Relaxed structures: Fm-3m Pt(100) on P4/mmm TiAl(001)

1 cell of Pt(100) on 1 of TiAl(001), with [01-1] along [100]; the film is strained by +0.8% and +0.8% in the plane and −1.3% along its normal. The learned potential PET-MAD placed the film on the substrate, for up to three pairs of terminations. DFT then relaxed up to 6 Å on each side of the interface, with the rest of the substrate held and the rest of the film rigid, and the same atoms of each slab alone.

The interface (3 Al, 6 Pt and 3 Ti atoms), relaxed in r2SCAN+rVV10:
12
Lattice="2.8062 0 0 0 2.8062 0 0 0 34.56" pbc="T T F"
Al 1.4 1.404 6.522
Ti 2.805 0 8.433
Al 1.402 1.403 10.472
Ti 2.804 2.806 12.459
Al 1.401 1.403 14.503
Ti 2.804 2.806 16.517
Pt 1.4 1.402 18.336
Pt 2.802 2.805 20.396
Pt 1.399 1.401 22.321
Pt 2.802 2.804 24.226
Pt 1.4 1.401 26.16
Pt 2.804 0 28.046

The slab of P4/mmm TiAl(001) alone (3 Al and 3 Ti atoms), relaxed in r2SCAN+rVV10:
6
Lattice="2.8062 0 0 0 2.8062 0 0 0 23.04" pbc="T T F"
Al 1.4 1.404 6.566
Ti 2.805 0 8.478
Al 1.402 1.403 10.517
Ti 2.805 2.806 12.51
Al 1.402 1.402 14.545
Ti 2.805 2.805 16.476

The strained slab of Fm-3m Pt(100) alone (6 Pt atoms), relaxed in r2SCAN+rVV10:
6
Lattice="2.8062 0 0 0 2.8062 0 0 0 23.04" pbc="T T F"
Pt 1.393 1.397 6.752
Pt 2.796 2.8 8.651
Pt 1.392 1.396 10.572
Pt 2.795 2.799 12.485
Pt 1.394 1.396 14.42
Pt 2.798 2.801 16.306

The interface (3 Al, 6 Pt and 3 Ti atoms), relaxed in r2SCAN+rVV10:
12
Lattice="2.8062 0 0 0 2.8062 0 0 0 34.56" pbc="T T F"
Ti 2.801 2.805 6.605
Al 1.402 1.406 8.524
Ti 2.805 0 10.542
Al 1.4 1.403 12.535
Ti 2.802 2.806 14.554
Al 1.397 1.402 16.598
Pt 2.8 2.805 18.205
Pt 1.393 1.403 20.276
Pt 2.794 0 22.204
Pt 1.391 1.403 24.112
Pt 2.795 2.805 26.046
Pt 1.393 1.405 27.933

The slab of P4/mmm TiAl(001) alone (3 Al and 3 Ti atoms), relaxed in r2SCAN+rVV10:
6
Lattice="2.8062 0 0 0 2.8062 0 0 0 23.04" pbc="T T F"
Ti 2.801 2.805 6.567
Al 1.402 1.406 8.487
Ti 2.805 0 10.505
Al 1.402 1.403 12.5
Ti 2.805 2.806 14.552
Al 1.402 1.402 16.444
